Relaxed point defects in Cu2SiS3 (Cmc21)

Each is one defect in a periodic cell, named by the atoms that it adds and removes. Nearby atoms may have rearranged, and its site needn't be the most stable one. Unless it was free, the lattice is the bulk crystal's, which may come from another functional.

Cu in place of one S atom (Cu25S35Si12, charge -1), relaxed in r2SCAN:
72
Lattice="-10.909 0 0 -5.4545 9.5271 0 0 0 -12.0862" pbc="T T T"
Cu -7.23 5.305 -12.018
Cu -3.693 5.32 -12.018
Cu -12.686 8.494 -12
Cu -9.152 8.507 -12.003
S -9.097 2.137 -9.956
S -5.445 2.219 -10.003
S -10.914 5.401 -10.005
S -5.448 8.693 -9.952
S -1.763 2.131 -9.926
S -7.191 5.288 -9.758
S -3.697 5.296 -9.756
S -12.675 8.427 -9.743
S -9.123 8.422 -9.745
Si -5.441 4.275 -9.218
Si -10.896 7.453 -9.211
Cu -7.251 1.098 -9.076
Cu -3.605 1.1 -9.073
Si -10.867 1.327 -9.077
Cu -12.685 4.217 -9.086
Cu -9.111 4.221 -9.093
Cu -7.129 7.445 -8.953
Cu -14.643 7.466 -8.959
S -5.447 4.123 -6.97
S -10.922 7.318 -6.96
Cu -10.911 1.099 -6.868
S -7.225 1.079 -6.795
S -3.692 1.082 -6.794
S -12.682 4.284 -6.812
S -9.172 4.303 -6.83
S -7.187 7.444 -6.686
S -14.684 7.479 -6.691
Si -5.461 2.067 -6.218
Si -10.925 5.269 -6.197
Cu -7.229 5.274 -5.998
Cu -3.681 5.317 -6.025
Cu -12.746 8.429 -6.017
Cu -9.128 8.438 -6.024
Si -5.506 8.609 -5.986
Cu -8.879 2.318 -5.892
Cu -2.021 2.285 -5.89
S -5.46 2.149 -3.97
S -10.911 5.322 -3.961
S -9.164 1.941 -3.722
S -1.762 1.954 -3.702
S -7.225 5.156 -3.733
S -3.684 5.164 -3.747
S -12.677 8.325 -3.745
S -9.151 8.337 -3.749
S -5.47 8.377 -3.74
Si -5.446 4.198 -3.159
Si -10.907 7.38 -3.151
Si -10.917 0.921 -3.136
Cu -7.188 0.952 -3.018
Cu -3.711 0.964 -3
Cu -12.647 4.136 -3.016
Cu -9.15 4.126 -3.018
Cu -14.537 7.296 -2.895
Cu -7.286 7.283 -2.898
S -10.908 0.972 -0.92
S -5.443 4.157 -0.91
S -10.903 7.349 -0.907
S -7.2 1.104 -0.76
S -12.673 4.334 -0.762
S -9.147 4.343 -0.762
S -3.713 1.113 -0.745
S -14.606 7.485 -0.647
S -7.221 7.48 -0.648
Si -5.464 2.1 -0.154
Si -10.916 5.294 -0.154
Cu -9.132 2.164 -0.099
Cu -1.798 2.156 -0.067
Si -5.464 8.471 -0.039

Cu in place of one S atom (Cu25S35Si12, charge -3), loosely relaxed in r2SCAN:
72
Lattice="-10.909 0 0 -5.4545 9.5271 0 0 0 -12.0862" pbc="T T T"
Cu -7.237 5.278 -12.009
Cu -3.698 5.31 -12.011
Cu -12.685 8.498 -12.01
Cu -9.13 8.506 -12.014
S -5.455 2.209 -9.954
S -1.745 2.174 -10.042
S -10.899 5.441 -9.992
S -5.413 8.601 -10.036
S -9.188 2.116 -9.854
S -7.209 5.271 -9.757
S -3.714 5.275 -9.762
S -12.641 8.45 -9.75
S -9.078 8.465 -9.76
Si -10.849 7.511 -9.2
Si -10.982 1.172 -9.122
Cu -12.675 4.215 -9.091
Si -5.46 4.282 -9.118
Cu -7.27 1.136 -8.974
Cu -3.542 1.169 -9.026
Cu -9.136 4.229 -9.002
Cu -14.586 7.432 -8.951
Cu -7.104 7.448 -8.933
Cu -0.933 0.616 -7.144
S -5.468 4.005 -6.999
S -10.819 7.475 -6.952
S -3.118 1.12 -6.814
S -7.829 1.178 -6.796
S -12.607 4.422 -6.832
S -9.16 4.344 -6.743
S -14.544 7.384 -6.677
S -6.995 7.446 -6.673
Si -5.725 1.558 -6.503
Si -10.848 5.394 -6.223
Cu -8.943 8.52 -6.067
Cu -12.68 8.608 -6.081
Cu -7.174 5.233 -6.028
Cu -3.736 5.189 -6.037
Si -5.262 8.592 -5.961
Cu -9.9 1.26 -5.827
Cu -1.731 2.519 -5.74
S -5.505 2.164 -3.977
S -10.923 5.406 -3.965
S -9.213 2.003 -3.763
S -3.733 5.158 -3.757
S -12.656 8.408 -3.765
S -9.13 8.398 -3.774
S -7.217 5.161 -3.746
S -5.458 8.377 -3.715
S -1.761 1.987 -3.594
Si -5.475 4.115 -3.162
Si -10.891 7.451 -3.18
Si -10.901 0.946 -3.123
Cu -12.673 4.214 -3.051
Cu -7.229 1.046 -2.994
Cu -3.776 1.028 -3.021
Cu -9.159 4.192 -3.033
Cu -14.488 7.296 -2.952
Cu -7.297 7.277 -2.941
S -10.901 0.933 -0.901
S -5.447 4.152 -0.883
S -10.889 7.371 -0.925
S -9.165 4.333 -0.758
S -12.665 4.378 -0.78
S -7.243 1.128 -0.715
S -3.753 1.114 -0.747
S -7.221 7.445 -0.688
S -14.575 7.453 -0.7
Cu -1.82 2.174 -0.164
Si -5.489 2.109 -0.102
Si -10.912 5.323 -0.143
Si -5.445 8.413 -0.099
Cu -9.179 2.176 0

Cu in place of one S atom (Cu25S35Si12, charge -2, atomic moments summing to 0.5 μB), loosely relaxed in r2SCAN:
72
Lattice="-10.909 0 0 -5.4545 9.5271 0 0 0 -12.0862" pbc="T T T"
Cu -7.234 5.305 -11.998
Cu -3.686 5.321 -12.001
Cu -12.691 8.495 -12.012
Cu -9.144 8.505 -12.021
S -5.443 2.207 -9.99
S -10.916 5.405 -9.995
S -5.449 8.678 -9.977
S -9.115 2.129 -9.95
S -1.752 2.131 -9.917
S -12.68 8.43 -9.753
S -9.12 8.416 -9.76
S -7.195 5.279 -9.741
S -3.702 5.288 -9.744
Si -5.444 4.265 -9.192
Si -10.9 7.463 -9.215
Cu -7.266 1.104 -9.068
Cu -3.59 1.09 -9.074
Cu -12.687 4.22 -9.078
Cu -9.117 4.213 -9.074
Si -10.872 1.293 -9.039
Cu -7.119 7.446 -8.952
Cu -14.65 7.463 -8.959
S -5.444 4.091 -6.954
S -10.932 7.342 -6.969
Cu -10.881 1.116 -6.855
S -7.284 1.101 -6.791
S -3.626 1.088 -6.8
S -12.68 4.32 -6.805
S -9.156 4.343 -6.809
S -7.193 7.4 -6.687
S -14.692 7.453 -6.694
Si -5.453 2.006 -6.23
Si -10.918 5.288 -6.203
Si -5.521 8.617 -6.064
Cu -7.209 5.242 -5.966
Cu -3.692 5.298 -6.002
Cu -12.768 8.444 -6.031
Cu -9.117 8.437 -6.043
Cu -8.965 2.318 -5.894
Cu -1.947 2.298 -5.894
S -5.465 2.145 -4.005
S -10.918 5.339 -3.961
S -12.678 8.338 -3.758
S -9.15 8.347 -3.763
S -5.466 8.392 -3.78
S -9.15 1.981 -3.697
S -1.763 1.97 -3.694
S -7.218 5.159 -3.715
S -3.698 5.159 -3.733
Si -10.905 0.933 -3.164
Si -10.909 7.393 -3.163
Si -5.453 4.169 -3.136
Cu -7.187 0.962 -3.019
Cu -3.718 0.976 -3.01
Cu -12.652 4.151 -3.008
Cu -9.155 4.163 -3.002
Cu -14.545 7.303 -2.926
Cu -7.272 7.296 -2.927
S -10.906 0.946 -0.937
S -5.442 4.167 -0.857
S -10.903 7.347 -0.918
S -7.195 1.112 -0.758
S -12.671 4.328 -0.751
S -3.713 1.121 -0.749
S -9.152 4.343 -0.744
S -14.598 7.47 -0.677
S -7.222 7.463 -0.677
Si -5.461 2.108 -0.134
Cu -1.78 2.14 -0.059
Cu -9.146 2.154 -0.091
Si -10.92 5.295 -0.144
Si -5.462 8.444 -0.053

Cu in place of one Si atom (Cu25S36Si11, charge -3), relaxed in r2SCAN:
72
Lattice="-10.909 0 0 -5.4545 9.5271 0 0 0 -12.0862" pbc="T T T"
Cu -1.817 2.149 -11.981
Cu -9.139 2.151 -11.989
Cu -7.237 5.316 -12.02
Cu -3.686 5.326 -12.026
Cu -12.693 8.489 -12.02
Cu -9.135 8.5 -12.028
S -5.456 2.221 -10.016
S -10.926 5.344 -9.968
S -5.45 8.495 -10.031
S -9.047 2.091 -9.79
S -1.827 2.082 -9.779
S -7.212 5.27 -9.763
S -3.702 5.267 -9.767
S -12.653 8.413 -9.758
S -9.15 8.437 -9.766
Si -5.457 4.272 -9.244
Si -10.892 7.412 -9.236
Cu -10.879 1.05 -9.112
Cu -7.222 1.068 -9.051
Cu -3.663 1.098 -9.04
Cu -12.708 4.164 -9.046
Cu -9.105 4.168 -9.024
Cu -14.595 7.429 -9.034
Cu -7.206 7.437 -9.029
S -5.452 4.143 -6.98
S -10.897 7.311 -6.979
S -10.907 0.987 -6.847
S -7.223 1.125 -6.771
S -3.696 1.135 -6.764
S -12.672 4.282 -6.763
S -9.152 4.29 -6.755
S -14.626 7.498 -6.75
S -7.188 7.487 -6.746
Si -5.467 2.087 -6.206
Si -10.919 5.261 -6.201
Si -5.458 8.559 -6.139
Cu -9.159 2.132 -5.955
Cu -1.775 2.108 -5.954
Cu -7.233 5.318 -6.02
Cu -3.699 5.334 -6.037
Cu -12.689 8.481 -6.032
Cu -9.138 8.494 -6.038
S -5.459 2.197 -3.948
S -10.917 5.363 -3.933
S -5.451 8.526 -3.88
S -3.699 5.21 -3.767
S -12.652 8.38 -3.76
S -9.153 8.392 -3.762
S -9.147 2.037 -3.691
S -1.744 2.035 -3.691
S -7.213 5.209 -3.75
Si -5.45 4.237 -3.153
Si -10.897 1.04 -3.065
Si -10.897 7.407 -3.148
Cu -7.195 1.006 -2.998
Cu -3.684 1.029 -2.997
Cu -12.673 4.205 -2.983
Cu -9.137 4.215 -2.97
Cu -14.568 7.372 -2.988
Cu -7.223 7.368 -2.992
S -10.907 0.959 -0.864
S -5.446 4.154 -0.917
S -10.9 7.334 -0.906
S -7.214 1.12 -0.743
S -3.701 1.128 -0.74
S -12.668 4.306 -0.729
S -9.155 4.306 -0.715
S -14.592 7.467 -0.741
S -7.219 7.462 -0.744
Si -5.464 2.089 -0.136
Si -10.917 5.267 -0.114
Si -5.458 8.399 -0.027

Cu in place of one Si atom (Cu25S36Si11, charge -2, atomic moments summing to 0.9 μB), relaxed in r2SCAN:
72
Lattice="-10.909 0 0 -5.4545 9.5271 0 0 0 -12.0862" pbc="T T T"
Cu -9.13 2.145 -12.007
Cu -1.787 2.135 -11.986
Cu -7.235 5.314 -12.027
Cu -3.684 5.325 -12.033
Cu -12.694 8.489 -12.023
Cu -9.136 8.498 -12.029
S -5.456 2.194 -9.993
S -10.919 5.382 -9.975
S -5.465 8.436 -10.03
S -9.124 2.12 -9.806
S -1.754 2.103 -9.784
S -7.203 5.239 -9.772
S -3.692 5.237 -9.775
S -12.668 8.426 -9.76
S -9.141 8.432 -9.764
Si -5.451 4.256 -9.217
Si -10.899 7.439 -9.221
Cu -10.872 0.974 -9.093
Cu -7.268 1.109 -9.065
Cu -3.62 1.122 -9.067
Cu -12.699 4.186 -9.051
Cu -9.12 4.199 -9.038
Cu -14.594 7.396 -9.035
Cu -7.223 7.394 -9.011
S -5.451 4.151 -6.968
S -10.903 7.325 -6.973
S -10.905 0.98 -6.817
S -7.227 1.135 -6.778
S -3.691 1.14 -6.774
S -12.67 4.29 -6.763
S -9.15 4.302 -6.76
S -14.624 7.49 -6.752
S -7.195 7.483 -6.738
Si -5.464 2.092 -6.204
Si -10.917 5.27 -6.197
Si -5.459 8.533 -6.132
Cu -9.151 2.15 -5.953
Cu -7.234 5.318 -6.008
Cu -3.694 5.332 -6.024
Cu -12.696 8.491 -6.03
Cu -9.14 8.501 -6.033
Cu -1.778 2.121 -5.949
S -5.456 2.191 -3.951
S -10.917 5.365 -3.938
S -5.454 8.522 -3.883
S -3.697 5.21 -3.758
S -12.659 8.386 -3.76
S -9.156 8.4 -3.76
S -9.147 2.04 -3.691
S -1.748 2.035 -3.689
S -7.213 5.208 -3.743
Si -5.449 4.235 -3.157
Si -10.901 7.413 -3.156
Si -10.897 1.041 -3.085
Cu -7.198 1.009 -2.998
Cu -3.683 1.03 -2.981
Cu -12.672 4.203 -2.982
Cu -9.138 4.217 -2.973
Cu -14.569 7.373 -2.986
Cu -7.23 7.368 -2.997
S -10.902 0.949 -0.874
S -5.444 4.151 -0.915
S -10.902 7.341 -0.911
S -7.217 1.122 -0.738
S -3.691 1.132 -0.721
S -12.666 4.304 -0.725
S -9.154 4.313 -0.718
S -14.593 7.466 -0.737
S -7.227 7.46 -0.747
Si -5.462 2.091 -0.142
Si -10.916 5.279 -0.128
Si -5.464 8.389 -0.046

Si in place of one S atom (Cu24S35Si13, charge -2), relaxed in r2SCAN:
72
Lattice="-10.909 0 0 -5.4545 9.5271 0 0 0 -12.0862" pbc="T T T"
Cu -7.228 5.313 -12.021
Cu -3.699 5.328 -12.024
Cu -12.688 8.487 -12.023
Cu -9.139 8.5 -12.026
S -5.461 2.175 -9.974
S -10.913 5.384 -9.972
S -5.45 8.562 -10.005
S -9.161 2.075 -9.87
S -1.741 2.073 -9.869
S -7.208 5.216 -9.767
S -3.695 5.218 -9.768
S -12.664 8.406 -9.764
S -9.127 8.412 -9.765
Si -5.45 4.231 -9.192
Si -10.891 7.44 -9.192
Si -10.901 1.105 -9.068
Cu -7.282 1.064 -9.034
Cu -3.607 1.08 -9.022
Cu -12.664 4.174 -9.014
Cu -9.131 4.182 -9.008
Cu -14.599 7.39 -8.999
Cu -7.172 7.378 -8.995
S -5.46 4.112 -6.96
S -10.899 7.353 -6.958
S -7.258 1.119 -6.762
S -3.674 1.133 -6.751
Si -10.913 1.161 -6.827
S -12.681 4.326 -6.751
S -9.137 4.327 -6.747
S -14.634 7.39 -6.738
S -7.19 7.39 -6.734
Si -5.475 2.041 -6.22
Si -10.915 5.283 -6.201
Si -5.459 8.555 -6.242
Cu -7.212 5.267 -5.974
Cu -3.727 5.27 -5.979
Cu -12.753 8.465 -6.045
Cu -9.085 8.48 -6.049
Cu -1.809 2.142 -5.945
Cu -9.12 2.164 -5.946
S -5.467 2.182 -3.958
S -10.917 5.372 -3.944
S -5.458 8.531 -3.915
S -12.665 8.385 -3.764
S -9.145 8.396 -3.766
S -9.131 2.065 -3.68
S -1.772 2.063 -3.677
S -7.211 5.207 -3.719
S -3.706 5.216 -3.723
Si -10.903 1.043 -3.174
Si -5.453 4.217 -3.153
Si -10.899 7.424 -3.172
Cu -7.201 1.002 -2.996
Cu -3.695 1.022 -2.998
Cu -12.668 4.226 -2.981
Cu -9.143 4.232 -2.974
Cu -14.589 7.393 -2.979
Cu -7.212 7.373 -2.99
S -10.906 0.964 -0.926
S -5.447 4.145 -0.899
S -10.899 7.347 -0.917
S -7.216 1.117 -0.73
S -3.709 1.122 -0.73
S -12.671 4.327 -0.722
S -9.155 4.335 -0.717
S -14.603 7.478 -0.717
S -7.218 7.468 -0.726
Si -5.467 2.09 -0.124
Si -10.919 5.298 -0.122
Si -5.464 8.451 -0.104
Cu -1.78 2.141 -0.01
Cu -9.161 2.159 -0.013

Si in place of one S atom (Cu24S35Si13, charge -1, atomic moments summing to 0.6 μB), relaxed in r2SCAN:
72
Lattice="-10.909 0 0 -5.4545 9.5271 0 0 0 -12.0862" pbc="T T T"
Cu -7.227 5.307 -12.023
Cu -3.697 5.325 -12.033
Cu -12.686 8.486 -12.025
Cu -9.142 8.497 -12.028
S -5.456 2.178 -9.977
S -10.912 5.38 -9.983
S -5.458 8.551 -10.005
S -9.143 2.062 -9.851
S -1.752 2.069 -9.852
S -7.207 5.218 -9.769
S -3.7 5.229 -9.778
S -12.669 8.398 -9.768
S -9.132 8.404 -9.769
Si -5.448 4.234 -9.204
Si -10.896 7.433 -9.203
Si -10.901 1.093 -9.133
Cu -7.249 1.043 -9.033
Cu -3.627 1.06 -9.035
Cu -12.675 4.193 -9.05
Cu -9.127 4.191 -9.029
Cu -14.601 7.392 -9.002
Cu -7.184 7.375 -8.997
S -5.441 4.13 -6.958
S -10.914 7.356 -6.962
Si -10.909 1.148 -6.844
S -7.249 1.126 -6.758
S -3.672 1.132 -6.762
S -12.676 4.358 -6.789
S -9.141 4.351 -6.769
S -14.63 7.441 -6.74
S -7.228 7.4 -6.733
Si -5.465 2.076 -6.197
Si -10.91 5.305 -6.187
Si -5.494 8.504 -6.201
Cu -1.825 2.228 -5.952
Cu -7.205 5.265 -5.968
Cu -3.705 5.311 -5.986
Cu -12.728 8.473 -6.019
Cu -9.13 8.487 -6.029
Cu -9.12 2.212 -5.945
S -5.457 2.179 -3.95
S -10.916 5.362 -3.938
S -5.464 8.507 -3.9
S -9.148 8.395 -3.754
S -9.135 2.046 -3.68
S -1.757 2.04 -3.688
S -7.212 5.203 -3.716
S -3.697 5.212 -3.729
S -12.667 8.379 -3.75
Si -10.896 1.023 -3.153
Si -10.9 7.417 -3.161
Si -5.448 4.223 -3.149
Cu -7.195 0.998 -2.992
Cu -3.685 1.022 -2.986
Cu -12.668 4.204 -2.981
Cu -9.141 4.217 -2.969
Cu -14.585 7.382 -2.971
Cu -7.223 7.366 -2.976
S -10.903 0.96 -0.917
S -5.446 4.147 -0.903
S -10.898 7.342 -0.915
S -7.214 1.114 -0.729
S -3.706 1.12 -0.723
S -12.671 4.315 -0.723
S -9.152 4.323 -0.713
S -14.599 7.475 -0.712
S -7.224 7.462 -0.718
Si -5.466 2.091 -0.13
Si -10.918 5.291 -0.131
Si -5.466 8.437 -0.113
Cu -1.78 2.138 -0.001
Cu -9.152 2.153 -0.002

Si in place of one Cu atom (Cu23S36Si13, charge +3), loosely relaxed in r2SCAN:
72
Lattice="-10.909 0 0 -5.4545 9.5271 0 0 0 -12.0862" pbc="T T T"
Si -9.121 2.143 -12.058
Cu -1.794 2.124 -12.037
Cu -7.233 5.333 -12.044
Cu -3.685 5.324 -12.023
Cu -12.69 8.445 -12.024
Cu -9.164 8.514 -11.998
S -5.445 2.216 -9.958
S -10.923 5.354 -9.952
S -9.133 2.047 -9.883
S -5.431 8.486 -9.931
S -1.778 2.056 -9.786
S -7.206 5.234 -9.783
S -3.674 5.23 -9.771
S -12.657 8.394 -9.776
S -9.132 8.409 -9.755
Si -11.001 1 -9.206
Si -5.435 4.279 -9.159
Si -10.885 7.438 -9.159
Cu -7.156 1.013 -9.029
Cu -3.683 1.036 -8.988
Cu -12.675 4.203 -8.984
Cu -9.108 4.218 -9.041
Cu -14.541 7.37 -8.974
Cu -7.222 7.372 -8.989
S -10.887 0.989 -7.008
S -5.446 4.174 -6.94
S -10.898 7.337 -6.935
S -7.214 1.11 -6.781
S -9.131 4.309 -6.786
S -3.691 1.129 -6.738
S -12.669 4.289 -6.736
S -14.576 7.477 -6.729
S -7.218 7.479 -6.74
Si -5.461 2.11 -6.188
Si -10.907 5.272 -6.187
Si -5.445 8.435 -6.198
Cu -9.132 2.158 -6.07
Cu -1.771 2.132 -5.985
Cu -7.234 5.316 -5.978
Cu -3.686 5.323 -5.992
Cu -12.675 8.497 -5.957
Cu -9.147 8.503 -5.981
S -5.461 2.197 -3.934
S -10.893 5.36 -3.933
S -5.451 8.553 -3.943
S -9.11 2.069 -3.798
S -1.762 2.048 -3.718
S -7.21 5.248 -3.715
S -3.681 5.235 -3.738
S -12.657 8.399 -3.696
S -9.135 8.41 -3.723
Si -10.877 1.094 -3.301
Si -5.438 4.255 -3.19
Si -10.882 7.412 -3.168
Cu -7.231 1.03 -2.994
Cu -3.686 1.037 -2.984
Cu -12.663 4.206 -3.012
Cu -9.093 4.187 -2.999
Cu -14.588 7.389 -2.998
Cu -7.213 7.4 -2.98
S -10.851 1.014 -0.859
S -5.45 4.202 -0.916
S -10.851 7.285 -0.894
S -3.761 1.124 -0.721
S -7.29 1.17 -0.701
S -9.144 4.202 -0.705
S -12.694 4.267 -0.744
S -14.585 7.47 -0.731
S -7.219 7.526 -0.715
Si -5.415 2.221 -0.066
Si -11.021 5.279 -0.059
Si -5.428 8.374 -0.054

Si in place of one Cu atom (Cu23S36Si13, charge +2, atomic moments summing to 0.6 μB), relaxed in r2SCAN:
72
Lattice="-10.909 0 0 -5.4545 9.5271 0 0 0 -12.0862" pbc="T T T"
Si -8.927 2.229 -12.069
Cu -1.704 2.148 -12.022
Cu -7.248 5.327 -12.042
Cu -3.74 5.3 -12.027
Cu -12.719 8.393 -11.996
Cu -9.147 8.51 -12.015
S -5.461 2.191 -9.977
S -10.936 5.374 -9.966
S -5.453 8.503 -9.936
S -9.168 2.031 -9.824
S -1.774 2.055 -9.772
S -7.219 5.223 -9.78
S -3.694 5.225 -9.774
S -12.678 8.385 -9.755
S -9.144 8.407 -9.764
Si -10.983 1.015 -9.177
Si -5.448 4.254 -9.179
Si -10.897 7.433 -9.166
Cu -7.189 1.015 -9.037
Cu -3.686 1.036 -9.001
Cu -12.68 4.207 -8.998
Cu -9.132 4.214 -9.043
Cu -14.574 7.368 -8.979
Cu -7.232 7.368 -8.992
S -10.899 0.98 -6.962
S -5.447 4.166 -6.95
S -10.897 7.337 -6.94
S -7.219 1.117 -6.782
S -9.145 4.303 -6.78
S -3.688 1.131 -6.746
S -12.675 4.29 -6.745
S -14.598 7.476 -6.731
S -7.223 7.477 -6.738
Si -5.46 2.106 -6.196
Si -10.918 5.275 -6.186
Si -5.459 8.44 -6.17
Cu -1.773 2.134 -5.973
Cu -9.137 2.154 -6.032
Cu -7.235 5.309 -5.988
Cu -3.69 5.322 -5.989
Cu -12.683 8.492 -5.993
Cu -9.147 8.506 -5.982
S -5.446 2.196 -3.949
S -10.917 5.372 -3.939
S -5.455 8.551 -3.917
S -9.104 2.063 -3.757
S -1.743 2.051 -3.707
S -7.214 5.237 -3.726
S -3.689 5.232 -3.733
S -12.676 8.386 -3.739
S -9.141 8.412 -3.725
Si -10.87 1.088 -3.219
Si -5.445 4.248 -3.182
Si -10.9 7.43 -3.17
Cu -7.199 1.009 -3.028
Cu -3.677 1.039 -2.977
Cu -12.671 4.21 -2.989
Cu -9.125 4.208 -3.016
Cu -14.588 7.388 -2.979
Cu -7.219 7.387 -2.971
S -10.806 1.017 -0.862
S -5.485 4.142 -0.92
S -10.899 7.367 -0.905
S -7.088 0.98 -0.765
S -9.213 4.394 -0.752
S -3.639 1.133 -0.712
S -12.709 4.3 -0.724
S -14.613 7.452 -0.715
S -7.208 7.517 -0.709
Si -5.369 2.129 -0.105
Si -11.029 5.354 -0.095
Si -5.437 8.419 -0.068
